Relaxed structures from a DFT study of an adatom of S on free-standing monolayer 2H-MoS2

They can include metastable forms and reference structures, such as a clean host or a free molecule. Learned potentials proposed many of the starting structures, and made any amorphous part.

A slab (Mo36S73, charge +2), relaxed in r2SCAN+rVV10:
109
Lattice="19.0338 0 0 -9.5169 16.4837 0 0 0 19" pbc="T T F"
S 6.359 1.828 7.149
S 9.528 1.833 7.144
S 4.763 4.592 7.15
S 7.946 4.587 7.141
S 6.352 7.335 7.144
S 4.758 10.072 7.147
S 3.167 12.817 7.144
S 6.351 12.816 7.147
S 1.585 15.567 7.147
S 4.758 15.574 7.146
S 7.935 15.57 7.147
S -0.008 1.839 7.249
S 3.177 1.834 7.178
S 12.698 1.842 7.158
S 15.872 1.857 7.184
S -1.596 4.549 7.229
S 1.581 4.573 7.2
S 11.117 4.588 7.158
S 14.284 4.586 7.19
S -3.174 7.316 7.201
S -0.012 7.303 7.199
S 3.167 7.326 7.163
S 9.532 7.333 7.158
S 12.696 7.33 7.182
S -4.767 10.076 7.202
S -1.601 10.064 7.189
S 1.574 10.064 7.164
S 7.945 10.074 7.159
S 11.113 10.076 7.19
S -6.375 12.826 7.229
S -3.198 12.821 7.198
S -0.014 12.814 7.164
S 9.545 12.816 7.184
S -7.929 15.556 7.248
S -4.765 15.565 7.199
S -1.588 15.562 7.162
Mo 6.357 0.005 8.727
Mo 9.522 0.003 8.707
Mo 12.687 0.002 8.705
Mo 15.861 0.004 8.712
Mo 14.264 2.749 8.742
Mo 4.796 2.768 8.711
Mo 7.946 2.753 8.699
Mo 11.104 2.751 8.709
Mo 3.184 5.502 8.727
Mo 6.358 5.504 8.699
Mo 9.524 5.498 8.709
Mo 12.688 5.496 8.736
Mo 1.587 8.238 8.73
Mo 4.764 8.244 8.707
Mo 7.935 8.24 8.709
Mo 11.104 8.239 8.736
Mo -0.003 10.987 8.728
Mo 3.172 10.987 8.706
Mo 6.345 10.985 8.705
Mo 9.513 10.978 8.742
Mo -1.588 13.738 8.73
Mo 1.585 13.736 8.706
Mo 4.756 13.735 8.698
Mo 7.934 13.733 8.712
Mo 9.473 16.458 8.735
Mo 3.199 0.042 8.771
Mo 1.636 2.748 8.772
Mo 17.408 2.73 8.803
Mo 0.004 5.478 8.77
Mo 15.856 5.493 8.77
Mo -1.59 8.236 8.753
Mo 14.272 8.239 8.753
Mo -3.178 10.988 8.753
Mo 12.686 10.984 8.77
Mo -4.771 13.747 8.77
Mo 11.069 13.71 8.803
S 6.38 1.85 10.269
S 9.521 1.835 10.263
S 12.666 1.822 10.274
S 15.812 1.809 10.307
S 3.265 1.884 10.294
S -1.598 4.584 10.328
S 1.622 4.602 10.313
S 4.793 4.599 10.269
S 7.939 4.583 10.259
S 11.093 4.575 10.276
S 14.253 4.576 10.308
S -3.177 7.333 10.315
S 0.008 7.33 10.306
S 3.189 7.337 10.278
S 6.35 7.327 10.263
S 9.51 7.318 10.276
S 12.68 7.32 10.3
S -4.754 10.065 10.315
S -1.578 10.077 10.301
S 1.594 10.078 10.277
S 4.759 10.075 10.262
S 7.911 10.057 10.274
S 11.09 10.054 10.308
S -6.345 12.807 10.328
S -3.164 12.825 10.306
S 0.008 12.824 10.277
S 3.174 12.821 10.259
S 6.335 12.815 10.259
S 9.473 12.788 10.308
S 7.892 15.545 10.272
S -4.72 15.587 10.313
S -1.567 15.576 10.278
S 1.588 15.567 10.262
S 4.75 15.561 10.259
S 0.112 1.804 10.368
S -7.898 15.677 10.364
S 0.852 0.487 11.859

A slab (Mo36S73, charge +2, net moment 2 μB), relaxed in r2SCAN+rVV10:
109
Lattice="19.0338 0 0 -9.5169 16.4837 0 0 0 19" pbc="T T F"
S 3.177 1.834 7.445
S 6.363 1.837 7.407
S 9.545 1.84 7.424
S 1.579 4.582 7.448
S 4.773 4.591 7.407
S 7.957 4.593 7.415
S 3.172 7.333 7.414
S 6.367 7.345 7.424
S -1.604 10.062 7.449
S 1.581 10.071 7.429
S 4.766 10.083 7.44
S -0.004 12.816 7.429
S -4.759 15.56 7.447
S -1.58 15.563 7.413
S 1.598 15.568 7.44
S 12.73 1.838 7.495
S -1.595 4.523 7.533
S 14.294 4.549 7.514
S 11.13 4.585 7.457
S -3.182 7.303 7.483
S -0.016 7.308 7.452
S 9.536 7.345 7.457
S 12.692 7.327 7.482
S -4.783 10.075 7.483
S 7.957 10.104 7.496
S 11.087 10.103 7.514
S -6.397 12.84 7.533
S -3.195 12.815 7.451
S 3.189 12.829 7.467
S -0.006 1.797 7.596
S 15.883 1.764 7.623
S 6.374 12.85 7.57
S 9.47 12.872 7.622
S -7.963 15.579 7.596
S 4.799 15.577 7.57
S 7.969 15.59 7.843
Mo 3.234 0.025 9.033
Mo 6.367 0.008 8.97
Mo 9.512 0.003 8.974
Mo 12.648 0 9.041
Mo 1.639 2.787 9.033
Mo 4.789 2.764 8.968
Mo 7.946 2.756 8.964
Mo 11.106 2.753 9.01
Mo 0.008 5.497 9.029
Mo 3.191 5.509 8.971
Mo 6.36 5.502 8.964
Mo 9.526 5.499 8.994
Mo 12.693 5.493 9.037
Mo -4.759 8.241 9.035
Mo -1.588 8.238 9.013
Mo 1.586 8.238 8.982
Mo 4.759 8.235 8.975
Mo 7.938 8.24 9.01
Mo 11.104 8.245 9.037
Mo -3.176 10.989 9.013
Mo -0.007 10.984 8.986
Mo 3.16 10.976 8.996
Mo 6.326 10.953 9.041
Mo -4.752 13.741 9.028
Mo -1.589 13.737 8.981
Mo 1.569 13.731 8.996
Mo 14.277 2.742 9.103
Mo -3.172 5.491 9.063
Mo -6.347 10.99 9.063
Mo 9.515 10.992 9.103
Mo 4.723 13.715 9.086
Mo -1.577 2.739 9.153
Mo -7.933 13.747 9.152
Mo 7.868 13.69 9.249
Mo 6.273 16.451 9.249
Mo 0.127 0.073 9.275
S 6.372 1.846 10.519
S 9.502 1.832 10.535
S 4.786 4.594 10.52
S 7.931 4.578 10.527
S 3.181 7.327 10.53
S 6.339 7.312 10.535
S 1.573 10.061 10.541
S -0.017 12.814 10.541
S -1.581 15.573 10.529
S 12.64 1.835 10.606
S 3.254 1.878 10.567
S -1.571 4.625 10.632
S 1.64 4.632 10.563
S 11.088 4.579 10.568
S 14.262 4.599 10.622
S -3.165 7.341 10.59
S 0.015 7.34 10.561
S 9.511 7.311 10.568
S 12.689 7.325 10.589
S 4.719 10.024 10.559
S 7.91 10.028 10.606
S -4.741 10.071 10.59
S -1.58 10.077 10.556
S 11.115 10.051 10.622
S -6.296 12.809 10.631
S -3.152 12.825 10.56
S 3.107 12.782 10.581
S -4.685 15.587 10.563
S 1.525 15.557 10.559
S 15.837 1.857 10.718
S 0.122 2.016 10.685
S 6.22 12.664 10.671
S 9.528 12.786 10.717
S 4.56 15.536 10.671
S -7.71 15.579 10.684
S 7.198 15.144 11.2
S 8.872 16.118 11.593

A slab (Mo36S73, charge +2, net moment 2 μB), relaxed in r2SCAN+rVV10:
109
Lattice="19.0338 0 0 -9.5169 16.4837 0 0 0 19" pbc="T T F"
S -0.003 1.849 7.002
S 3.178 1.838 7.005
S 6.345 1.833 7.016
S 9.518 1.833 7.015
S 12.687 1.83 7.015
S 15.856 1.832 7.011
S -1.587 4.58 7.015
S 1.586 4.578 7.019
S 4.761 4.582 7.016
S 7.931 4.578 7.016
S 11.1 4.579 7.014
S 14.274 4.581 7.014
S -3.174 7.326 7.015
S 0.002 7.327 7.018
S 3.174 7.323 7.021
S 6.342 7.326 7.019
S 9.516 7.326 7.016
S 12.689 7.323 7.014
S -4.756 10.071 7.014
S -1.585 10.071 7.017
S 1.586 10.073 7.021
S 4.761 10.075 7.022
S 7.93 10.069 7.017
S 11.099 10.07 7.013
S -6.335 12.806 6.998
S -3.174 12.821 7.017
S 0.002 12.822 7.018
S 3.174 12.819 7.021
S 6.343 12.82 7.02
S 9.51 12.814 7.008
S -7.933 15.568 7.039
S -4.745 15.57 6.999
S -1.582 15.567 7.014
S 1.585 15.567 7.017
S 4.756 15.568 7.016
S 7.918 15.56 7.007
Mo 3.205 0.01 8.558
Mo 9.516 0.002 8.571
Mo 12.688 -0.001 8.571
Mo 15.86 0.003 8.569
Mo 19 0.025 8.558
Mo 1.587 2.741 8.569
Mo 7.932 2.746 8.57
Mo 11.104 2.749 8.57
Mo 14.272 2.749 8.568
Mo 17.443 2.745 8.567
Mo 4.756 2.752 8.57
Mo -3.172 5.494 8.57
Mo -0.002 5.496 8.572
Mo 3.174 5.49 8.574
Mo 6.347 5.495 8.573
Mo 9.516 5.495 8.57
Mo 12.686 5.492 8.569
Mo -1.588 8.239 8.572
Mo 1.588 8.241 8.574
Mo 4.758 8.242 8.575
Mo 7.93 8.239 8.573
Mo 11.105 8.24 8.569
Mo 14.273 8.242 8.569
Mo -3.171 10.987 8.57
Mo -0.002 10.991 8.573
Mo 3.173 10.987 8.575
Mo 6.349 10.99 8.576
Mo 9.513 10.987 8.57
Mo 12.688 10.986 8.567
Mo -4.77 13.742 8.564
Mo -1.586 13.736 8.571
Mo 1.588 13.738 8.574
Mo 4.758 13.738 8.575
Mo 7.932 13.735 8.574
Mo 11.116 13.699 8.558
Mo -3.169 16.481 8.568
S -0.006 1.836 10.127
S 3.178 1.827 10.125
S 6.344 1.832 10.123
S 9.518 1.833 10.125
S 12.689 1.832 10.124
S 15.856 1.834 10.125
S -1.589 4.576 10.124
S 1.584 4.573 10.126
S 4.761 4.579 10.128
S 7.932 4.577 10.126
S 11.101 4.579 10.125
S 14.274 4.58 10.124
S -3.176 7.325 10.125
S 0 7.326 10.128
S 3.173 7.322 10.129
S 6.344 7.325 10.129
S 9.519 7.326 10.125
S 12.689 7.323 10.124
S -4.758 10.073 10.123
S -1.587 10.072 10.127
S 1.583 10.073 10.128
S 4.761 10.074 10.13
S 7.934 10.069 10.129
S 11.102 10.07 10.124
S -6.344 12.813 10.126
S -3.182 12.824 10.121
S -0.001 12.822 10.127
S 3.173 12.82 10.129
S 6.346 12.822 10.131
S 9.523 12.816 10.126
S -7.959 15.567 10.078
S -4.755 15.572 10.125
S -1.585 15.567 10.125
S 1.585 15.569 10.127
S 4.758 15.573 10.127
S 7.926 15.572 10.127
S -7.976 15.566 12.002

A slab (Mo36S73), relaxed in r2SCAN+rVV10:
109
Lattice="19.0338 0 0 -9.5169 16.4837 0 0 0 19" pbc="T T F"
S -0.002 1.847 7.001
S 3.176 1.847 7.002
S 6.346 1.832 7.015
S 9.518 1.831 7.017
S 12.689 1.831 7.017
S 15.861 1.832 7.015
S -1.586 4.584 7.017
S 1.587 4.582 7.018
S 4.76 4.584 7.017
S 7.932 4.579 7.017
S 11.104 4.578 7.017
S 14.276 4.579 7.017
S -3.17 7.326 7.019
S 0.001 7.327 7.021
S 3.172 7.327 7.021
S 6.344 7.326 7.019
S 9.517 7.325 7.017
S 12.691 7.325 7.017
S -4.754 10.07 7.017
S -1.584 10.073 7.021
S 1.587 10.073 7.023
S 4.757 10.072 7.021
S 7.927 10.069 7.016
S 11.104 10.072 7.015
S -6.332 12.81 7.002
S -3.169 12.818 7.019
S 0.002 12.819 7.021
S 3.172 12.819 7.021
S 6.342 12.818 7.018
S 9.506 12.81 7.001
S -7.93 15.568 7.027
S -4.743 15.562 7.002
S -1.58 15.565 7.017
S 1.587 15.566 7.02
S 4.754 15.565 7.017
S 7.916 15.562 7.001
Mo 3.2 0.016 8.553
Mo 9.518 0 8.574
Mo 12.689 0 8.574
Mo 19.006 0.015 8.552
Mo 1.587 2.744 8.567
Mo 7.932 2.747 8.572
Mo 11.104 2.747 8.573
Mo 14.276 2.747 8.572
Mo -1.584 2.751 8.569
Mo 4.757 2.751 8.569
Mo -3.172 5.495 8.574
Mo 0 5.495 8.575
Mo 3.174 5.495 8.575
Mo 6.346 5.494 8.574
Mo 9.518 5.494 8.573
Mo 12.69 5.494 8.573
Mo -4.758 8.241 8.574
Mo -1.585 8.242 8.577
Mo 1.587 8.241 8.578
Mo 4.759 8.241 8.577
Mo 7.931 8.24 8.574
Mo 11.104 8.241 8.572
Mo -6.34 10.988 8.569
Mo -3.171 10.988 8.575
Mo 0.001 10.989 8.578
Mo 3.173 10.989 8.578
Mo 6.345 10.987 8.575
Mo 9.513 10.988 8.568
Mo -4.76 13.737 8.567
Mo -1.584 13.736 8.575
Mo 1.587 13.736 8.577
Mo 4.758 13.736 8.575
Mo 7.933 13.737 8.567
Mo 11.103 13.704 8.552
Mo -3.169 16.48 8.569
Mo 6.343 16.48 8.569
S -0.003 1.828 10.122
S 3.176 1.828 10.122
S 6.344 1.831 10.125
S 9.517 1.832 10.129
S 12.69 1.832 10.129
S 15.863 1.831 10.125
S -1.586 4.578 10.129
S 1.587 4.573 10.128
S 4.76 4.578 10.129
S 7.932 4.578 10.129
S 11.104 4.578 10.129
S 14.276 4.578 10.129
S -3.173 7.325 10.131
S 0 7.325 10.133
S 3.173 7.325 10.133
S 6.346 7.325 10.131
S 9.518 7.326 10.129
S 12.689 7.326 10.129
S -4.759 10.072 10.129
S -1.587 10.073 10.133
S 1.587 10.073 10.134
S 4.76 10.073 10.133
S 7.932 10.072 10.129
S 11.103 10.074 10.125
S -6.348 12.819 10.122
S -3.176 12.823 10.128
S 0 12.821 10.133
S 3.174 12.821 10.133
S 6.35 12.823 10.128
S 9.522 12.819 10.122
S -7.931 15.568 10.072
S -4.759 15.572 10.122
S -1.585 15.568 10.13
S 1.587 15.569 10.131
S 4.759 15.568 10.129
S 7.932 15.572 10.122
S -7.934 15.569 11.999

A slab (Mo36S73, charge +1, net moment 1 μB), relaxed in r2SCAN+rVV10:
109
Lattice="19.0338 0 0 -9.5169 16.4837 0 0 0 19" pbc="T T F"
S -0.003 1.829 7.035
S 3.187 1.831 7
S 6.352 1.829 7.017
S 9.515 1.829 7.021
S 12.684 1.831 7.02
S 15.848 1.824 7.01
S -1.59 4.596 7.004
S 1.593 4.59 7.001
S 4.759 4.579 7.017
S 7.932 4.58 7.019
S 11.103 4.577 7.02
S 14.27 4.578 7.017
S -3.172 7.328 7.02
S -0.001 7.326 7.021
S 3.174 7.332 7.018
S 6.346 7.326 7.019
S 9.514 7.324 7.019
S 12.688 7.328 7.019
S -4.76 10.072 7.021
S -1.586 10.076 7.023
S 1.588 10.073 7.023
S 4.755 10.073 7.022
S 7.929 10.073 7.02
S 11.104 10.07 7.02
S -6.342 12.818 7.02
S -3.169 12.819 7.023
S -0.001 12.819 7.025
S 3.172 12.822 7.025
S 6.342 12.815 7.02
S 9.513 12.816 7.018
S -7.918 15.554 7.004
S -4.758 15.566 7.02
S -1.585 15.569 7.022
S 1.588 15.566 7.024
S 4.754 15.565 7.024
S 7.92 15.56 7.011
Mo 3.168 0.01 8.569
Mo 6.342 -0.001 8.576
Mo 12.689 0.005 8.579
Mo 4.764 2.741 8.57
Mo 11.098 2.745 8.577
Mo 14.275 2.743 8.572
Mo 1.614 2.761 8.552
Mo 7.931 2.751 8.576
Mo 17.419 2.773 8.558
Mo 0.006 5.485 8.569
Mo 3.17 5.501 8.57
Mo 6.342 5.493 8.574
Mo 9.519 5.492 8.575
Mo 12.688 5.499 8.574
Mo 15.856 5.493 8.572
Mo -4.756 8.239 8.576
Mo -1.586 8.246 8.577
Mo 1.584 8.238 8.577
Mo 4.762 8.239 8.576
Mo 7.93 8.244 8.576
Mo 11.098 8.238 8.576
Mo -6.345 10.992 8.576
Mo -3.177 10.986 8.579
Mo 0.004 10.986 8.58
Mo 3.172 10.993 8.58
Mo 6.34 10.985 8.578
Mo 9.52 10.985 8.575
Mo -4.754 13.733 8.577
Mo -1.586 13.741 8.58
Mo 1.582 13.734 8.581
Mo 4.763 13.732 8.58
Mo 7.927 13.737 8.573
Mo 11.1 13.732 8.572
Mo 9.527 16.446 8.559
Mo 0.004 16.481 8.579
Mo 6.34 16.481 8.576
S -0.005 1.83 10.075
S 3.171 1.84 10.126
S 6.346 1.831 10.131
S 9.514 1.831 10.134
S 12.688 1.835 10.134
S 15.86 1.836 10.129
S -1.589 4.581 10.126
S 1.593 4.572 10.126
S 4.757 4.577 10.125
S 7.93 4.581 10.131
S 11.103 4.578 10.131
S 14.271 4.578 10.129
S -3.172 7.324 10.13
S -0.001 7.317 10.129
S 3.173 7.326 10.132
S 6.346 7.323 10.132
S 9.514 7.324 10.132
S 12.687 7.327 10.131
S -4.762 10.071 10.133
S -1.586 10.073 10.134
S 1.588 10.069 10.135
S 4.757 10.07 10.134
S 7.931 10.073 10.132
S 11.103 10.071 10.132
S -6.346 12.821 10.13
S -3.172 12.82 10.134
S -0.002 12.819 10.136
S 3.173 12.822 10.137
S 6.347 12.816 10.134
S 9.514 12.817 10.13
S -7.93 15.564 10.126
S -4.766 15.572 10.128
S -1.588 15.571 10.135
S 1.588 15.567 10.136
S 4.759 15.568 10.134
S 7.935 15.565 10.129
S -0.006 1.831 12

A slab (Mo36S73), relaxed in HSE06:
109
Lattice="18.902 0 0 -9.451 16.3696 0 0 0 19" pbc="T T F"
S -0.003 1.832 7.007
S 3.153 1.832 7.007
S 6.301 1.819 7.018
S 9.452 1.818 7.018
S 12.601 1.818 7.018
S 15.751 1.819 7.018
S 1.575 4.549 7.021
S 7.876 4.548 7.018
S 11.026 4.547 7.018
S 14.177 4.548 7.018
S -1.576 4.552 7.019
S 4.726 4.552 7.019
S -3.149 7.276 7.021
S 0.001 7.277 7.022
S 3.15 7.277 7.022
S 6.299 7.276 7.021
S 9.45 7.275 7.018
S 12.602 7.275 7.018
S -4.722 10.001 7.019
S -1.574 10.003 7.022
S 1.575 10.004 7.024
S 4.724 10.003 7.022
S 7.872 10.001 7.019
S 11.026 10.003 7.018
S -6.29 12.723 7.007
S -3.148 12.731 7.021
S 0.001 12.731 7.022
S 3.149 12.731 7.022
S 6.299 12.731 7.021
S 9.441 12.723 7.007
S -7.876 15.46 7.034
S -4.712 15.456 7.007
S -1.571 15.458 7.019
S 1.575 15.459 7.021
S 4.721 15.458 7.019
S 7.863 15.455 7.007
Mo 3.176 0.015 8.553
Mo 9.452 0 8.567
Mo 12.601 0 8.567
Mo 18.876 0.015 8.553
Mo -1.574 2.732 8.564
Mo 1.575 2.726 8.563
Mo 4.724 2.732 8.564
Mo 7.876 2.728 8.565
Mo 11.026 2.728 8.566
Mo 14.176 2.728 8.565
Mo -3.151 5.457 8.567
Mo -0.001 5.457 8.569
Mo 3.151 5.457 8.569
Mo 6.301 5.457 8.567
Mo 9.451 5.456 8.566
Mo 12.601 5.456 8.566
Mo -4.725 8.184 8.567
Mo -1.575 8.185 8.57
Mo 1.575 8.185 8.571
Mo 4.725 8.185 8.57
Mo 7.876 8.184 8.567
Mo 11.026 8.184 8.565
Mo -6.296 10.912 8.564
Mo -3.15 10.912 8.569
Mo 0 10.913 8.571
Mo 3.15 10.913 8.571
Mo 6.3 10.912 8.569
Mo 9.447 10.912 8.564
Mo -4.727 13.642 8.563
Mo -1.574 13.641 8.569
Mo 1.575 13.641 8.57
Mo 4.724 13.641 8.569
Mo 7.878 13.642 8.563
Mo 11.026 13.611 8.553
Mo -3.148 16.366 8.564
Mo 6.298 16.366 8.564
S -0.004 1.818 10.111
S 3.154 1.818 10.111
S 6.301 1.819 10.111
S 9.451 1.82 10.114
S 12.602 1.82 10.114
S 15.752 1.819 10.111
S -1.576 4.547 10.115
S 1.575 4.543 10.114
S 4.727 4.548 10.115
S 7.877 4.546 10.114
S 11.026 4.547 10.114
S 14.176 4.546 10.114
S -3.151 7.275 10.116
S 0 7.275 10.118
S 3.151 7.275 10.118
S 6.302 7.275 10.116
S 9.452 7.275 10.114
S 12.6 7.275 10.114
S -4.726 10.002 10.115
S -1.576 10.004 10.118
S 1.575 10.004 10.119
S 4.726 10.004 10.118
S 7.876 10.002 10.115
S 11.026 10.003 10.111
S -6.303 12.729 10.111
S -3.154 12.734 10.114
S 0 12.732 10.118
S 3.151 12.732 10.118
S 6.304 12.734 10.114
S 9.454 12.729 10.111
S -7.876 15.46 10.066
S -4.724 15.464 10.111
S -1.574 15.461 10.115
S 1.575 15.461 10.116
S 4.724 15.461 10.115
S 7.874 15.464 10.111
S -7.877 15.46 11.993

A slab (Mo36S73, charge -1, net moment 1 μB), relaxed in r2SCAN+rVV10:
109
Lattice="19.0338 0 0 -9.5169 16.4837 0 0 0 19" pbc="T T F"
S -0.002 1.844 7
S 3.176 1.846 7
S 6.345 1.832 7.011
S 9.519 1.83 7.011
S 12.69 1.831 7.011
S 15.861 1.831 7.011
S -1.585 4.583 7.012
S 1.586 4.581 7.014
S 4.76 4.582 7.012
S 7.932 4.58 7.011
S 11.103 4.579 7.011
S 14.277 4.578 7.011
S -3.171 7.327 7.014
S 0.002 7.326 7.015
S 3.173 7.328 7.015
S 6.343 7.327 7.013
S 9.517 7.325 7.011
S 12.691 7.326 7.011
S -4.754 10.07 7.012
S -1.583 10.073 7.015
S 1.586 10.073 7.016
S 4.758 10.072 7.015
S 7.928 10.071 7.012
S 11.103 10.073 7.012
S -6.333 12.812 7.001
S -3.17 12.819 7.014
S 0.002 12.818 7.015
S 3.173 12.82 7.015
S 6.343 12.819 7.015
S 9.507 12.81 7.001
S -7.931 15.568 7.031
S -4.744 15.562 7
S -1.581 15.567 7.012
S 1.586 15.566 7.013
S 4.755 15.565 7.012
S 7.919 15.563 7
Mo 3.202 0.017 8.552
Mo 9.519 0 8.565
Mo 12.689 0 8.566
Mo 19.004 0.017 8.552
Mo 1.587 2.744 8.563
Mo 7.932 2.748 8.564
Mo 11.104 2.747 8.564
Mo 14.276 2.747 8.564
Mo -1.584 2.751 8.563
Mo 4.758 2.752 8.563
Mo -3.172 5.494 8.566
Mo 0 5.495 8.568
Mo 3.174 5.495 8.567
Mo 6.346 5.495 8.566
Mo 9.518 5.494 8.564
Mo 12.69 5.494 8.564
Mo -4.757 8.24 8.566
Mo -1.585 8.241 8.569
Mo 1.587 8.241 8.569
Mo 4.759 8.242 8.569
Mo 7.931 8.241 8.566
Mo 11.104 8.241 8.564
Mo -6.34 10.988 8.563
Mo -3.171 10.988 8.568
Mo 0.001 10.989 8.569
Mo 3.173 10.989 8.569
Mo 6.345 10.988 8.568
Mo 9.513 10.988 8.563
Mo -4.759 13.737 8.563
Mo -1.584 13.736 8.567
Mo 1.587 13.736 8.568
Mo 4.758 13.736 8.568
Mo 7.934 13.737 8.563
Mo 11.103 13.702 8.553
Mo -3.169 16.481 8.563
Mo 6.342 16.48 8.563
S -0.003 1.83 10.117
S 3.178 1.832 10.116
S 6.345 1.832 10.115
S 9.518 1.831 10.118
S 12.691 1.833 10.118
S 15.861 1.831 10.116
S -1.586 4.58 10.12
S 1.586 4.575 10.119
S 4.761 4.579 10.12
S 7.933 4.579 10.118
S 11.103 4.579 10.118
S 14.276 4.577 10.118
S -3.173 7.325 10.12
S 0.001 7.324 10.123
S 3.174 7.326 10.122
S 6.345 7.326 10.121
S 9.519 7.324 10.118
S 12.69 7.326 10.119
S -4.757 10.071 10.12
S -1.585 10.074 10.122
S 1.586 10.073 10.123
S 4.76 10.072 10.123
S 7.932 10.072 10.12
S 11.103 10.073 10.116
S -6.345 12.818 10.116
S -3.175 12.822 10.119
S 0.001 12.82 10.122
S 3.174 12.821 10.122
S 6.347 12.822 10.119
S 9.52 12.816 10.117
S -7.931 15.568 10.066
S -4.755 15.571 10.116
S -1.583 15.569 10.119
S 1.586 15.569 10.12
S 4.758 15.568 10.12
S 7.93 15.572 10.117
S -7.933 15.57 12

A slab (Mo36S73, charge -2), relaxed in r2SCAN+rVV10:
109
Lattice="19.0338 0 0 -9.5169 16.4837 0 0 0 19" pbc="T T F"
S 0.008 1.834 6.837
S 6.341 1.828 6.95
S 9.518 1.827 6.95
S 12.696 1.828 6.949
S 4.757 4.577 6.949
S 7.93 4.576 6.949
S 14.276 4.581 6.949
S -3.165 7.327 6.948
S 3.168 7.323 6.95
S 6.343 7.326 6.949
S 12.694 7.329 6.95
S -4.752 10.077 6.949
S 4.756 10.076 6.95
S 7.93 10.076 6.95
S 11.108 10.076 6.95
S -6.34 12.826 6.948
S 6.346 12.828 6.949
S 9.519 12.82 6.949
S 3.153 1.836 6.957
S 15.886 1.842 6.962
S -1.583 4.553 6.965
S 1.58 4.559 6.956
S 11.104 4.576 6.95
S 0 7.313 6.953
S 9.518 7.326 6.95
S -1.583 10.073 6.952
S 1.585 10.073 6.952
S -3.17 12.823 6.952
S 0.001 12.821 6.951
S 3.173 12.823 6.952
S -7.95 15.583 6.964
S -4.769 15.574 6.953
S -1.587 15.567 6.951
S 1.589 15.567 6.952
S 4.772 15.576 6.954
S 7.95 15.584 6.96
Mo 3.165 0.005 8.509
Mo 12.693 -0.001 8.508
Mo 15.874 0.007 8.509
Mo -0.003 0.111 8.513
Mo -1.487 2.687 8.514
Mo 1.506 2.701 8.508
Mo 7.93 2.744 8.505
Mo 11.106 2.741 8.505
Mo 4.764 2.755 8.506
Mo 14.265 2.761 8.507
Mo 0.001 5.485 8.509
Mo 3.182 5.494 8.506
Mo 6.345 5.494 8.503
Mo 9.517 5.493 8.504
Mo 12.691 5.496 8.504
Mo 15.844 5.503 8.507
Mo -4.75 8.245 8.505
Mo -1.581 8.241 8.508
Mo 1.583 8.239 8.507
Mo 4.756 8.242 8.505
Mo 7.929 8.242 8.504
Mo 11.106 8.244 8.504
Mo -6.338 10.994 8.505
Mo -3.168 10.991 8.506
Mo 0.001 10.99 8.507
Mo 3.171 10.99 8.506
Mo 6.342 10.994 8.505
Mo 9.52 10.989 8.503
Mo -4.756 13.741 8.507
Mo -1.584 13.736 8.507
Mo 1.586 13.736 8.507
Mo 4.76 13.74 8.508
Mo 7.939 13.723 8.507
Mo 11.103 13.719 8.507
Mo -3.176 16.481 8.507
Mo 0 16.482 8.506
S 3.161 1.837 10.065
S 6.342 1.83 10.063
S 9.518 1.83 10.06
S 12.693 1.829 10.065
S 15.874 1.841 10.067
S -1.588 4.563 10.062
S 1.585 4.566 10.066
S 4.759 4.578 10.06
S 7.93 4.578 10.06
S 11.104 4.579 10.059
S 14.273 4.582 10.062
S -3.167 7.327 10.065
S 0.001 7.314 10.064
S 3.17 7.323 10.063
S 6.344 7.325 10.06
S 9.518 7.326 10.057
S 12.692 7.328 10.059
S -4.754 10.075 10.061
S -1.583 10.073 10.062
S 1.586 10.072 10.062
S 4.758 10.074 10.06
S 7.932 10.074 10.059
S 11.106 10.075 10.059
S -6.341 12.824 10.065
S -3.171 12.823 10.063
S 0.001 12.821 10.063
S 3.173 12.822 10.062
S 6.346 12.825 10.064
S 9.519 12.818 10.061
S -7.945 15.574 10.062
S -4.768 15.574 10.064
S -1.587 15.567 10.063
S 1.588 15.567 10.062
S 4.772 15.575 10.064
S 7.944 15.574 10.067
S 0.006 1.833 10.185
S 0.019 1.837 12.163
